Relaxed structures: amorphous Fe79B12Nb9

A learned potential made each cell by melting and quenching, and DFT then relaxed it at 0 K.

A cell of the glass, with its volume free (B11Fe77Nb9), relaxed in r2SCAN:
97
Lattice="10.4448 0 0 0 10.4448 0 0 0 10.4448" pbc="T T T"
Fe 9.283 3.224 0.039
Fe 7.971 7.516 0.125
Fe 1.134 2.031 0.261
B 6.471 5.736 0.25
Fe 0.948 6.425 0.319
Fe 3.254 6.927 0.281
Fe 9.391 0.953 0.653
Fe 2.576 4.449 0.733
Fe 10.147 8.669 0.688
B 0.516 4.075 0.783
Fe 2.131 9.253 0.928
Fe 7.343 2.034 1.056
Fe 5.146 3.248 1.112
Fe 4.591 9.703 1.072
Fe 7.953 4.782 1.396
Fe 3.275 1.452 1.461
Fe 6.988 9.586 1.535
Fe 4.764 5.529 1.686
B 9.015 9.863 1.816
Fe 9.425 6.822 2.076
Nb 6.767 6.938 2.348
Fe 9.527 2.965 2.398
B 3.475 3.686 2.441
Fe 0.48 5.146 2.448
Fe 1.52 2.979 2.484
Fe 3.963 7.861 2.472
Nb 0.76 0.326 2.589
Fe 5.571 0.998 2.595
Fe 1.376 7.795 2.634
Fe 2.796 5.759 3.005
Fe 6.99 3.377 3.059
Fe 3.266 9.994 3.328
Nb 8.229 0.884 3.41
Fe 8.705 5.105 3.687
Nb 9.372 8.653 3.657
Fe 5.845 9.122 3.69
Fe 3.798 1.973 3.755
Fe 4.855 4.161 3.863
B 0.038 3.973 4.112
Fe 5.097 6.571 4.165
B 2.632 7.392 4.326
Fe 0.246 1.97 4.434
Nb 2.341 3.91 4.724
Fe 7.796 7.106 4.667
Fe 6.447 1.859 4.869
Nb 0.528 6.252 4.879
Fe 1.335 8.997 4.892
Fe 8.742 3.073 5.099
Fe 6.687 4.795 5.181
Fe 9.801 10.431 5.315
Fe 4.75 0.277 5.393
Fe 3.988 8.494 5.445
Nb 2.13 1.029 5.641
Fe 7.241 9.552 5.627
Fe 3.443 5.993 5.728
B 8.081 1.122 5.993
Fe 4.661 2.805 5.956
Fe 6.124 7.225 6.23
Fe 8.692 5.465 6.274
Fe 0.41 3.707 6.405
Fe 9.369 7.999 6.362
B 1.747 5.3 6.67
Fe 1.871 7.495 6.769
Fe 7.197 3.11 6.922
B 5.378 9.253 6.897
Fe 9.876 1.674 7.047
Fe 5.1 4.966 7.043
Fe 0.737 9.655 7.185
Fe 6.334 0.753 7.334
Fe 2.893 3.6 7.363
Fe 3.149 9.584 7.511
Fe 8.714 10.118 7.546
Fe 4.018 1.307 7.772
Fe 0.118 6.02 7.818
Nb 4.368 7.345 8.048
Fe 9.132 3.845 8.097
Fe 7.076 8.458 8.067
Fe 1.58 1.65 8.161
Nb 7.252 5.905 8.365
Fe 5.419 3.027 8.463
Fe 2.522 5.663 8.641
Fe 9.609 8.058 8.8
Fe 7.973 1.691 8.917
Fe 5.296 9.741 9.011
B 10.116 2.027 9.104
Fe 1.71 8.207 9.147
Fe 0.891 3.975 9.16
Fe 0.209 10.377 9.357
Fe 4.716 5.103 9.639
Fe 2.954 0.313 9.729
Fe 3.321 2.835 9.66
B 3.65 8.783 9.819
Fe 7.886 9.891 9.817
Fe 7.061 3.852 9.87
Fe 9.327 5.59 9.989
Fe 5.398 1.264 10.217
Fe 5.564 7.616 10.416

A cell of the glass, with its volume free (B13Fe80Nb9), relaxed in r2SCAN:
102
Lattice="10.5882 0 0 0 10.5882 0 0 0 10.5882" pbc="T T T"
Fe 4.218 6.163 0.036
Fe 9.803 0.002 0.084
Fe 6.488 2.134 0.123
B 1.302 4.143 0.109
Fe 8.354 5.434 0.085
Fe 3.488 9.938 0.132
Nb 6.677 10.097 0.241
Fe 1.733 6.198 0.306
Fe 10.002 7.059 0.269
B 2.789 1.396 0.553
Fe 8.833 2.082 0.577
Nb 3.56 3.705 0.646
Fe 0.831 2.275 0.895
Fe 10.19 4.423 1.286
Fe 6.217 5.963 1.35
Fe 4.724 0.842 1.516
Fe 5.038 8.209 1.523
Fe 7.399 3.863 1.554
Fe 7.944 7.99 1.608
Fe 1.572 0.066 1.901
Fe 10.251 9.125 1.937
B 10.231 0.972 1.997
Nb 2.416 7.916 2.178
Fe 8.392 10.585 2.249
Fe 1.835 4.596 2.408
Fe 6.77 1.659 2.518
Fe 0.058 6.631 2.492
Fe 2.985 2.025 2.598
Fe 4.134 5.769 2.65
Fe 5.155 3.476 2.697
Fe 9.116 2.642 2.942
Fe 8.525 5.603 2.884
Fe 3.672 9.902 3.068
B 6.49 5.113 3.157
Fe 0.796 2.491 3.401
B 10.417 4.58 3.37
Fe 6.379 7.179 3.448
Nb 6.217 9.756 3.397
Fe 8.687 8.325 3.923
Fe 10.167 0.2 3.963
Fe 0.516 8.452 4.095
Fe 4.771 1.269 4.183
Fe 7.161 3.542 4.212
Fe 2.083 6.278 4.286
Fe 2.135 0.606 4.474
Fe 3.27 3.476 4.504
B 2.467 8.841 4.469
Fe 7.97 1.189 4.622
Fe 4.278 7.633 4.569
Fe 5.207 5.148 4.72
Fe 10.16 6.307 4.799
Fe 9.249 4.021 5.062
Fe 1.058 4.223 5.063
Fe 7.655 6.079 5.178
B 1.824 2.316 5.489
Fe 6.78 8.488 5.593
Fe 5.563 2.938 5.722
Fe 3.781 9.904 5.714
Fe 10.426 1.935 5.765
Fe 0.834 9.792 5.953
B 5.696 6.62 6.066
Nb 6.293 0.359 6.317
Fe 2.093 7.779 6.264
Nb 3.537 5.477 6.488
Fe 9.004 0.122 6.591
Nb 9.443 8.004 6.627
Nb 3.723 1.755 6.832
Fe 8.141 2.599 6.76
B 10.275 3.787 6.925
Fe 0.796 5.731 6.872
Fe 6.525 4.629 7.062
Fe 4.749 8.239 7.056
Fe 1.702 3.441 7.189
Fe 8.963 5.308 7.219
Fe 1.47 0.904 7.329
Fe 7.224 7.103 7.469
Fe 7.096 9.313 8.121
Fe 2.531 9.427 8.052
Fe 6.13 2.318 8.19
Fe 10.49 9.855 8.343
Fe 4.25 3.818 8.36
Fe 5.231 6.228 8.38
Fe 4.953 10.447 8.437
Nb 10.204 2.078 8.642
Fe 0.404 7.247 8.595
Fe 2.8 7.195 8.622
B 3.072 0.653 8.83
Fe 7.925 0.828 8.839
B 7.416 5.539 8.768
Fe 2.26 4.972 8.942
B 8.889 6.632 8.895
Fe 8.056 3.507 9.161
Fe 10.436 4.75 9.239
Fe 2.143 2.593 9.319
Fe 4.861 8.358 9.516
Fe 8.845 8.643 9.546
Fe 4.431 1.777 9.776
Fe 1.402 0.413 9.883
Fe 5.977 4.453 9.917
Fe 6.862 7.235 10.055
Fe 1.156 8.728 10.431
B 3.13 7.897 10.582

A cell of the glass, with its volume free (B11Fe77Nb9), relaxed in r2SCAN:
97
Lattice="10.4569 0 0 0 10.4569 0 0 0 10.4569" pbc="T T T"
Fe 9.058 0.515 0.047
Fe 6.622 10.169 0.034
Fe 5.416 4.029 0.181
Fe 8.768 6.759 0.166
Fe 3.048 2.7 0.273
Fe 7.925 4.353 0.279
Fe 6.551 7.801 0.315
Fe 2.195 8.471 0.302
Fe 4.549 9.238 0.286
Fe 4.384 6.649 0.59
Fe 2.162 5.611 0.774
Fe 10.415 4.596 0.906
Fe 0.72 1.969 1.149
Fe 2.599 0.256 1.417
Fe 8.532 9.064 1.407
Fe 0.392 9.925 1.433
Fe 0.329 7.313 1.495
Nb 4.985 1.252 1.552
Fe 8.734 2.485 1.638
B 7.438 0.714 1.656
B 1.781 3.916 1.919
Fe 6.476 5.847 1.926
Fe 6.58 3.204 2.246
Nb 4.122 4.434 2.165
Fe 3.849 8.88 2.359
Fe 8.592 4.799 2.501
B 1.79 8.85 2.488
Fe 6.27 9.232 2.614
B 4.867 7.053 2.69
Fe 2.682 2.203 2.773
Fe 8.579 7.173 2.775
Fe 9.238 0.543 2.89
Fe 2.608 6.851 2.856
Nb 0.2 2.968 3.316
Fe 0.486 5.698 3.319
Fe 10.384 8.55 3.521
Fe 1.182 0.294 3.6
Fe 7.031 1.164 3.708
Fe 6.607 7.032 4.036
Fe 3.555 0.169 4.133
Fe 2.452 4.232 4.157
Fe 8.267 3.119 4.297
Fe 6.444 4.491 4.344
Fe 8.101 9.326 4.346
Nb 4.652 2.58 4.422
Fe 4.467 5.791 4.418
Fe 4.401 8.218 4.477
Fe 8.698 5.623 4.742
Fe 2.093 8.453 4.674
Fe 1.878 1.952 5.219
Fe 5.618 0.168 5.422
Fe 0.282 4.244 5.425
Fe 0.12 7.037 5.49
Nb 9.529 1.437 5.6
Fe 2.329 6.083 5.645
B 1.912 10.229 5.613
Fe 10.262 9.472 5.791
Fe 6.215 8.384 5.887
Fe 6.708 2.376 6.114
Fe 8.364 7.615 6.11
Fe 6.574 5.872 6.408
Fe 4.521 4.526 6.497
Fe 8.622 4.137 6.635
Fe 7.729 10.317 6.622
Fe 3.904 1.661 6.731
Fe 4.287 7.133 6.663
Fe 3.793 9.615 6.662
Fe 2.287 3.72 6.825
Fe 1.489 0.735 7.29
Fe 0.536 5.557 7.349
Fe 0.221 2.785 7.56
Nb 1.585 8.497 7.581
Fe 8.348 1.979 8.011
Fe 5.911 1.148 8.083
Fe 9.611 7.622 8.063
Fe 9.733 10.349 8.067
Fe 2.802 5.77 8.203
Nb 6.077 8.847 8.259
Nb 6.708 3.926 8.413
B 2.241 2.227 8.468
Fe 7.511 6.618 8.539
Fe 3.987 3.374 8.571
B 7.685 0.132 8.778
Fe 5.102 5.912 8.757
Fe 9.351 4.939 8.895
Fe 3.693 7.945 8.932
Nb 3.677 0.434 9.176
Fe 1.433 4.033 9.364
B 8.216 8.943 9.537
Fe 1.097 0.612 9.645
Fe 0.763 6.544 9.61
B 5.139 2.186 9.784
Fe 9.71 2.72 9.796
B 3.594 4.793 10.008
Fe 10.303 8.804 9.959
Fe 7.127 2.018 10.288
B 6.512 5.78 10.274

A cell of the glass, with its volume free (B13Fe81Nb9), relaxed in r2SCAN:
103
Lattice="10.6323 0 0 0 10.6323 0 0 0 10.6323" pbc="T T T"
B 5.469 0.35 0.307
Fe 7.494 5.265 0.296
Fe 5.242 5.606 0.292
B 9.376 4.523 0.379
Fe 9.398 6.918 0.384
Fe 7.617 9.48 0.44
Fe 3.381 0.382 0.671
Fe 1.358 7.86 0.838
B 3.257 8.849 0.793
Fe 7.341 1.179 0.956
Fe 2.914 4.436 1.009
Fe 9.503 2.567 1.428
B 3.485 2.348 1.548
Fe 1.298 2.045 1.627
Fe 6.96 7.486 1.56
Fe 7.21 3.448 1.703
Fe 0.404 4.534 1.672
Fe 9.526 0.146 1.843
Fe 1.237 9.99 1.772
Nb 4.085 6.896 1.944
Fe 5.055 9.588 1.884
B 0.185 6.593 2
Fe 4.823 3.888 2.278
Fe 8.874 5.547 2.31
Fe 5.457 1.381 2.392
Fe 9.619 8.39 2.475
Fe 6.394 5.6 2.907
Fe 2.943 0.689 3.035
Fe 1.959 5.892 2.954
B 1.067 7.842 2.952
Fe 2.996 8.892 3.006
Fe 7.163 9.854 2.983
Fe 8.121 1.669 3.202
Nb 2.327 3.326 3.557
Fe 0.229 1.297 3.694
Fe 5.592 7.932 3.717
Fe 10.366 3.799 3.782
Fe 7.914 7.297 3.9
Fe 6.556 3.385 3.998
Fe 10.351 6.384 4.089
Fe 4.221 5.209 4.347
Fe 4.481 2.276 4.407
Fe 0.69 9.399 4.36
Fe 4.809 10.267 4.47
Fe 8.945 10.316 4.484
Fe 8.291 4.889 4.621
Fe 2.371 7.395 4.803
B 9.484 8.187 4.817
B 2.821 9.502 5.021
Fe 6.623 0.994 5.125
Fe 2.401 0.968 5.308
Fe 1.716 5.152 5.41
Fe 6.338 6.166 5.473
Nb 8.859 2.325 5.557
Fe 7.162 8.932 5.586
Fe 0.864 2.779 5.767
Fe 4.503 8.134 5.776
Fe 0.098 0.528 6.107
Fe 5.736 3.798 6.072
Fe 3.203 3.38 6.195
Fe 0.38 7.186 6.193
Fe 10.162 4.725 6.269
Fe 9.639 9.107 6.573
Fe 4.527 1.58 6.728
Fe 1.53 9.182 6.836
Fe 3.564 10.15 6.829
Nb 8.513 6.759 6.868
Nb 4.051 5.842 6.982
Fe 8.299 0.368 7.099
Fe 8.06 4.117 7.06
Fe 5.917 10.128 7.237
Fe 6.175 7.68 7.58
Fe 6.486 2.183 7.726
Fe 1.955 1.191 7.821
B 4.747 3.566 7.906
B 0.131 5.954 7.889
Fe 10.311 2.092 7.996
Nb 1.469 4.049 7.986
Fe 1.995 6.932 7.983
B 8.37 2.198 8.071
Fe 3.956 8.394 8.172
B 3.473 2.604 8.438
Fe 10.566 10.269 8.386
Nb 6.391 4.995 8.538
Fe 8.114 9.168 8.573
Fe 10.361 7.823 8.701
Fe 9.288 5.016 8.926
Fe 4.213 0.528 9.006
B 5.057 6.782 9.127
Fe 6.719 0.484 9.307
Fe 3.594 4.813 9.28
Fe 2.09 9.382 9.574
Fe 7.365 7.228 9.678
Fe 9.023 0.851 9.834
Fe 8.014 3.095 9.88
Fe 0.051 3.142 10.09
Fe 3.295 7.093 10.142
Fe 2.411 2.603 10.171
Nb 1.043 5.749 10.182
Fe 5.213 8.865 10.151
Fe 0.794 0.761 10.317
Nb 5.162 2.729 10.371
Fe 10.107 9.283 10.616
